Relaxed surfaces of Cr5Se6S2 (C2/m)

Miller indices refer to the conventional cell with roughly a = 11.6 Å, b = 7.1 Å, c = 8.4 Å, beta = 132.7°. A slab's termination, or an adsorbate's site, needn't be the most stable one. Unless it was free, the lattice is the bulk crystal's, which may come from another functional.

A (11-1) slab (10 Cr, 4 S and 12 Se atoms, net moment 28 μB), relaxed in r2SCAN:
26
Lattice="6.8491 0 0 -1.7261 6.9639 0 0 0 23.0175" pbc="T T F"
Se 0.417 1.943 7.12
Se -0.335 5.602 7.074
Cr 2.574 0.797 7.539
Se 2.886 6.288 7.63
S 3.593 2.886 7.703
Cr 1.542 4.061 7.784
Cr 5.106 6.961 8.716
Se 2.173 0.625 9.928
S 1.376 4.077 10.013
Cr 3.397 2.856 10.059
Cr 2.479 6.134 10.196
Se 4.747 4.983 10.316
Se 5.49 1.399 10.39
Se 3.396 2.797 12.628
Se 2.413 6.176 12.702
Cr 4.681 5.026 12.821
S 0.66 0.119 13.004
Cr 5.489 1.34 12.958
Se -0.136 3.571 13.089
Cr 2.053 4.199 14.301
Cr 0.495 0.135 15.233
S 5.293 1.31 15.315
Se 4.274 4.872 15.388
Cr -0.538 3.399 15.479
Se 1.62 2.253 15.897
Se 0.646 5.557 15.944

A (20-1) slab (20 Cr, 8 S and 24 Se atoms, net moment 56 μB), relaxed in r2SCAN:
52
Lattice="7.1747 0 0 -0.0093 12.4323 0 0 0 25.941" pbc="T T F"
Cr 0.02 0.041 7.441
Se 5.475 5.247 8.535
Se 3.71 8.326 8.542
Se 1.897 11.497 8.542
Se 0.127 2.155 8.551
S 0.066 8.297 8.697
Se 5.467 11.446 8.718
S 3.652 2.157 8.761
Se 1.897 5.256 8.812
Cr 5.412 3.179 9.916
Cr 1.832 9.303 9.867
Cr 3.847 6.359 10.04
Cr 7.114 6.36 10.024
Cr 3.604 0.25 10.107
Cr 1.961 3.084 10.11
Cr 5.526 9.147 10.056
Cr 0.209 0.122 10.291
Se 3.653 10.393 11.34
S 1.928 1.122 11.449
Se 0.047 4.196 11.424
Se 1.905 7.347 11.429
S 5.48 7.31 11.431
Se 5.473 1.138 11.528
Se 3.737 4.228 11.487
Se 0.117 10.366 11.477
Cr 1.964 9.377 12.932
Cr 5.498 3.227 13.009
Se 1.989 11.466 14.413
Se 0.17 2.238 14.464
S 1.982 5.293 14.51
Se 5.557 5.257 14.512
Se 0.24 8.408 14.517
Se 3.725 8.375 14.454
S 5.534 11.482 14.492
Se 3.809 2.211 14.601
Cr 0.088 0.049 15.65
Cr 5.501 9.52 15.831
Cr 3.858 12.354 15.834
Cr 1.935 3.457 15.885
Cr 0.348 6.244 15.917
Cr 3.615 6.245 15.901
Cr 2.05 9.424 16.025
Cr 5.63 3.301 16.074
Se 5.564 7.348 17.129
Se 1.995 1.157 17.223
S 0.221 4.306 17.244
S 3.81 10.447 17.18
Se 5.565 1.106 17.399
Se 3.751 4.278 17.399
Se 1.987 7.357 17.406
Se 0.16 10.449 17.39
Cr 0.277 0.131 18.5

A (31-2) slab (20 Cr, 8 S and 24 Se atoms, net moment 56 μB), relaxed in r2SCAN with the first 18 atoms held:
52
Lattice="7.1747 0 0 -1.9349 11.0698 0 0 0 27.2248" pbc="T T F"
Cr -0.314 9.858 11.32
Se 3.54 0.47 11.783
Se 7.069 0.544 11.943
Se -0.191 5.743 12.159
Se 3.338 5.818 12.32
Cr 5.257 7.5 12.782
Cr 1.491 7.488 12.989
S -0.237 8.965 13.477
Se 3.386 9.042 13.537
Cr 5.23 0.502 13.688
Se 5.14 3.031 13.84
S 1.588 3.108 13.899
Cr -0.139 4.585 14.387
Cr 3.269 4.574 14.595
Se 5.188 6.256 15.057
Se 1.542 6.33 15.217
Se 3.392 0.459 15.433
Se 6.921 0.534 15.594
Se -0.124 2.627 7.2
Cr -0.008 0.221 7.327
S 3.577 2.716 7.412
Cr 1.779 4.089 8.004
Cr 5.227 4.155 8.303
Se -0.02 5.756 8.448
Se 3.425 5.839 8.545
Se 3.369 10.995 8.825
Se -0.22 11.065 8.964
Cr 3.6 1.704 9.561
Cr -0.182 1.72 9.765
Se 1.728 3.234 10.287
S 5.263 3.168 10.317
Cr 1.653 5.809 10.401
Se 1.559 8.32 10.553
S 5.187 8.392 10.626
Cr 3.459 9.863 11.125
Cr 1.666 2.228 16.086
Cr 5.08 2.188 16.3
S 3.346 3.68 16.767
Se -0.213 3.777 16.807
Cr -0.3 6.317 16.989
Se -0.363 8.878 17.032
S 3.235 8.959 16.991
Cr 1.544 10.463 17.751
Cr 4.898 10.466 17.826
Se 1.583 0.967 18.304
Se 5.137 1.072 18.521
Se 5.093 6.291 18.809
Se 1.378 6.358 18.91
Cr 3.276 7.999 18.959
Cr -0.418 8.078 19.285
S 4.944 9.383 19.929
Se 1.497 9.427 20.047

A (100) slab (15 Cr, 6 S and 18 Se atoms, net moment 42 μB), relaxed in r2SCAN with the first 13 atoms held:
39
Lattice="7.1793 0 0 0 8.3957 0 0 0 25.6731" pbc="T T F"
S 3.59 2.521 11.454
Se 0 2.541 11.552
Cr 0 0 11.73
Cr 1.988 4.198 11.73
Cr 5.192 4.198 11.73
Se 0 5.855 11.908
S 3.59 5.875 12.006
Se 1.747 0.213 13.555
Se 5.432 0.213 13.555
Cr 3.59 1.914 13.697
Cr 0 2.012 14.076
Se 1.843 3.713 14.219
Se 5.337 3.713 14.219
Se 3.59 6.882 7.115
S 0 7.061 7.142
Se 3.59 1.917 7.16
S 0 1.803 7.449
Cr 1.662 0.285 7.541
Cr 5.517 0.285 7.541
Cr 3.59 4.337 7.61
Se 1.802 4.626 9.23
Se 5.378 4.626 9.23
Cr 0 6.393 9.384
Cr 3.59 6.436 9.728
Se 1.778 8.17 9.915
Se 5.402 8.17 9.915
S 0 6.463 15.617
Se 3.59 6.474 15.706
Cr 3.59 3.949 16.066
Cr 1.626 8.12 16.052
Cr 5.554 8.12 16.052
Se 3.59 1.396 16.229
S 0 1.38 16.326
Cr 0 5.895 17.749
Se 1.866 4.25 17.923
Se 5.314 4.25 17.923
Cr 3.59 6.056 18.061
Se 1.719 7.582 18.513
Se 5.46 7.582 18.513
